Relaxed structures: P42/mnm MoO2(100) on Im-3m W(100)

7 cells of MoO2(100) on 9 of W(100), with [013] along [001]; the film is strained by +0.9% and −4.3% in the plane and +1.3% along its normal. The learned potential PET-MAD placed the film on the substrate, for up to three pairs of terminations. DFT then relaxed up to 6 Å on each side of the interface, with the rest of the substrate held and the rest of the film rigid, and the same atoms of each slab alone.

The interface (35 Mo, 70 O and 72 W atoms), relaxed in r2SCAN+rVV10:
177
Lattice="-9.4765 0 0 -3.1589 -9.4765 0 0 0 38.4" pbc="T T F"
W -11.05 -7.898 6.919
W -7.891 -7.898 6.919
W -4.732 -7.898 6.919
W -11.05 -4.739 6.919
W -7.891 -4.739 6.919
W -4.732 -4.739 6.919
W -7.891 -1.58 6.919
W -4.732 -1.58 6.919
W -1.573 -1.58 6.919
W -9.474 -6.317 8.313
W -6.315 -6.317 8.313
W -3.156 -6.317 8.313
W -9.474 -3.158 8.313
W -6.315 -3.158 8.313
W -3.156 -3.158 8.313
W -9.474 0.001 8.313
W -6.315 0.001 8.313
W -3.156 0.001 8.313
W -11.056 -7.897 9.964
W -7.897 -7.897 9.964
W -4.738 -7.897 9.964
W -7.897 -4.738 9.964
W -4.738 -4.738 9.964
W -1.579 -4.738 9.964
W -7.897 -1.579 9.964
W -4.738 -1.579 9.964
W -1.579 -1.579 9.964
W -9.477 -6.318 11.508
W -6.318 -6.318 11.508
W -3.159 -6.318 11.508
W -9.477 -3.159 11.508
W -6.318 -3.159 11.508
W -3.159 -3.159 11.508
W -6.318 0 11.508
W -3.159 0 11.508
W 0 0 11.508
W -11.055 -7.902 13.098
W -7.893 -7.895 13.086
W -4.74 -7.892 13.091
W -11.05 -4.741 13.088
W -7.893 -4.744 13.106
W -4.741 -4.726 13.101
W -7.899 -1.587 13.101
W -4.743 -1.577 13.1
W -1.579 -1.584 13.101
W -3.154 -6.313 14.639
W -3.167 -3.153 14.647
W -0.004 -0.009 14.625
W -9.468 -6.338 14.666
W -6.313 -6.313 14.672
W -9.473 -3.17 14.683
W -6.333 -3.151 14.69
W -6.324 -0.004 14.68
W -3.15 0 14.656
W -7.86 -7.899 16.221
W -4.69 -7.863 16.206
W -11.061 -4.757 16.182
W -4.77 -1.534 16.247
W -11.063 -7.938 16.276
W -7.883 -4.738 16.306
W -4.749 -4.687 16.259
W -7.972 -1.58 16.265
W -1.601 -1.624 16.263
W -3.117 -6.176 17.743
W -0.049 -0.07 17.68
W -6.262 -9.388 17.8
W -9.529 -6.46 17.832
W -3.218 -3.11 17.764
W -6.375 -3.056 17.892
W -6.173 -0.008 17.883
W -6.211 -6.337 17.959
W -9.544 -3.521 17.983
O -5.517 -8.067 19.209
O -2.904 -4.57 19.174
O -7.667 -6.731 19.285
O -9.759 -5.067 19.316
O -4.728 -2.966 19.253
O -6.754 -1.335 19.277
O -9.251 -0.079 19.571
Mo -4.819 -4.928 19.712
Mo -8.674 -2.004 19.881
Mo -7.11 -8.74 20.222
Mo -11.445 -6.031 20.192
Mo -1.725 -0.417 20.189
Mo -9.316 -7.176 20.38
Mo -6.537 -3.152 20.469
O -3.905 -6.21 21.034
O -1.078 -2.09 20.982
O -11.052 -7.632 21.196
O -6.121 -4.906 21.213
O -8.327 -3.483 21.191
O -3.396 -0.816 21.244
O -8.857 -8.866 21.281
O -6.38 -7.568 21.64
O -10.881 -4.84 21.648
O -4.128 -8.853 21.7
O -3.574 -3.472 21.704
O -8.141 -0.884 21.719
O -8.552 -6.123 21.776
O -5.745 -2.027 21.766
Mo -4.678 -7.185 22.637
Mo -1.875 -3.199 22.61
Mo -11.769 -8.732 22.691
Mo -6.774 -5.976 22.735
Mo -9.192 -4.481 22.707
Mo -4.026 -1.923 22.732
Mo -6.521 -0.442 22.729
O -2.91 -7.018 23.678
O -7.408 -4.303 23.724
O -10.119 -8.32 23.792
O -5.11 -5.617 23.783
O -9.6 -2.896 23.767
O -2.379 -1.566 23.778
O -4.68 -0.257 23.754
O -5.372 -8.325 24.118
O -7.602 -6.993 24.148
O -9.881 -5.612 24.125
O -2.626 -4.274 24.123
O -4.891 -2.911 24.154
O -7.162 -1.562 24.168
O -9.41 -0.22 24.155
Mo -7.072 -8.599 25.174
Mo -9.328 -7.245 25.174
Mo -2.108 -5.892 25.174
Mo -4.364 -4.538 25.174
Mo -6.62 -3.184 25.174
Mo -8.877 -1.83 25.174
Mo -1.656 -0.477 25.174
O -8.756 -8.813 26.308
O -11.012 -7.459 26.308
O -3.792 -6.105 26.308
O -6.048 -4.751 26.308
O -8.304 -3.397 26.308
O -1.084 -2.044 26.308
O -3.34 -0.69 26.308
O -4.007 -8.827 26.578
O -6.263 -7.473 26.578
O -8.52 -6.12 26.578
O -10.776 -4.766 26.578
O -3.556 -3.412 26.578
O -5.812 -2.058 26.578
O -8.069 -0.704 26.578
Mo -11.789 -8.59 27.634
Mo -4.568 -7.236 27.634
Mo -6.825 -5.882 27.634
Mo -9.081 -4.528 27.634
Mo -1.861 -3.175 27.634
Mo -4.117 -1.821 27.634
Mo -6.374 -0.467 27.634
O -10.107 -8.386 28.833
O -2.886 -7.032 28.833
O -5.143 -5.678 28.833
O -7.399 -4.325 28.833
O -9.655 -2.971 28.833
O -2.435 -1.617 28.833
O -4.691 -0.263 28.833
O -5.342 -8.313 29.18
O -7.599 -6.959 29.18
O -9.855 -5.606 29.18
O -2.635 -4.252 29.18
O -4.891 -2.898 29.18
O -7.148 -1.544 29.18
O -9.404 -0.19 29.18
Mo -7.084 -8.611 30.091
Mo -9.34 -7.257 30.091
Mo -2.12 -5.903 30.091
Mo -4.376 -4.55 30.091
Mo -6.632 -3.196 30.091
Mo -8.889 -1.842 30.091
Mo -1.668 -0.488 30.091
O -6.018 -9.402 31.463
O -8.275 -8.048 31.463
O -10.531 -6.694 31.463
O -3.311 -5.341 31.463
O -5.567 -3.987 31.463
O -7.823 -2.633 31.463
O -0.603 -1.279 31.463

The strained slab of P42/mnm MoO2(100) alone (35 Mo and 70 O atoms), relaxed in r2SCAN+rVV10:
105
Lattice="-9.4765 0 0 -3.1589 -9.4765 0 0 0 25.92" pbc="T T F"
O -8.096 -7.709 6.741
O -5.783 -8.992 6.787
O -10.318 -6.266 6.784
O -3.111 -4.991 6.754
O -5.378 -3.579 6.768
O -7.601 -2.252 6.777
O -0.426 -0.912 6.76
Mo -7.13 -8.652 8.106
Mo -9.362 -7.283 8.104
Mo -2.147 -5.909 8.138
Mo -4.413 -4.585 8.091
Mo -8.932 -1.889 8.097
Mo -1.674 -0.489 8.14
Mo -6.636 -3.185 8.151
O -8.947 -9.06 8.821
O -11.165 -7.69 8.816
O -3.963 -6.349 8.824
O -6.214 -4.978 8.815
O -8.443 -3.65 8.815
O -1.267 -2.284 8.816
O -3.48 -0.942 8.809
O -6.414 -7.595 9.414
O -8.637 -6.244 9.426
O -10.873 -4.841 9.438
O -3.693 -3.561 9.427
O -8.225 -0.847 9.424
O -4.102 -8.899 9.46
O -5.889 -2.113 9.472
Mo -11.783 -8.655 10.525
Mo -4.716 -7.23 10.521
Mo -6.889 -5.916 10.523
Mo -9.106 -4.579 10.524
Mo -2.002 -3.175 10.525
Mo -4.088 -1.9 10.524
Mo -6.55 -0.451 10.523
O -2.926 -7.003 11.499
O -5.162 -5.611 11.542
O -7.412 -4.271 11.544
O -9.683 -2.938 11.506
O -4.734 -0.245 11.481
O -10.114 -8.308 11.556
O -2.435 -1.545 11.559
O -5.394 -8.334 11.912
O -7.63 -6.992 11.918
O -9.886 -5.629 11.907
O -2.678 -4.282 11.921
O -4.912 -2.925 11.914
O -7.202 -1.568 11.921
O -9.428 -0.22 11.916
Mo -7.099 -8.599 12.986
Mo -9.356 -7.245 12.986
Mo -2.135 -5.891 12.986
Mo -4.392 -4.537 12.986
Mo -6.648 -3.184 12.986
Mo -8.905 -1.83 12.986
Mo -1.684 -0.476 12.986
O -8.783 -8.812 14.12
O -11.04 -7.458 14.12
O -3.819 -6.105 14.12
O -6.076 -4.751 14.12
O -8.332 -3.397 14.12
O -1.112 -2.043 14.12
O -3.368 -0.689 14.12
O -4.035 -8.827 14.389
O -6.291 -7.473 14.389
O -8.547 -6.119 14.389
O -10.804 -4.765 14.389
O -3.584 -3.412 14.389
O -5.84 -2.058 14.389
O -8.096 -0.704 14.389
Mo -11.816 -8.589 15.445
Mo -4.596 -7.235 15.445
Mo -6.853 -5.882 15.445
Mo -9.109 -4.528 15.445
Mo -1.889 -3.174 15.445
Mo -4.145 -1.82 15.445
Mo -6.401 -0.467 15.445
O -10.134 -8.386 16.644
O -2.914 -7.032 16.644
O -5.17 -5.678 16.644
O -7.427 -4.324 16.644
O -9.683 -2.97 16.644
O -2.463 -1.617 16.644
O -4.719 -0.263 16.644
O -5.37 -8.313 16.992
O -7.627 -6.959 16.992
O -9.883 -5.605 16.992
O -2.663 -4.251 16.992
O -4.919 -2.898 16.992
O -7.175 -1.544 16.992
O -9.432 -0.19 16.992
Mo -7.111 -8.611 17.902
Mo -9.368 -7.257 17.902
Mo -2.148 -5.903 17.902
Mo -4.404 -4.549 17.902
Mo -6.66 -3.195 17.902
Mo -8.916 -1.842 17.902
Mo -1.696 -0.488 17.902
O -6.046 -9.402 19.275
O -8.302 -8.048 19.275
O -10.559 -6.694 19.275
O -3.338 -5.34 19.275
O -5.595 -3.986 19.275
O -7.851 -2.633 19.275
O -0.631 -1.279 19.275
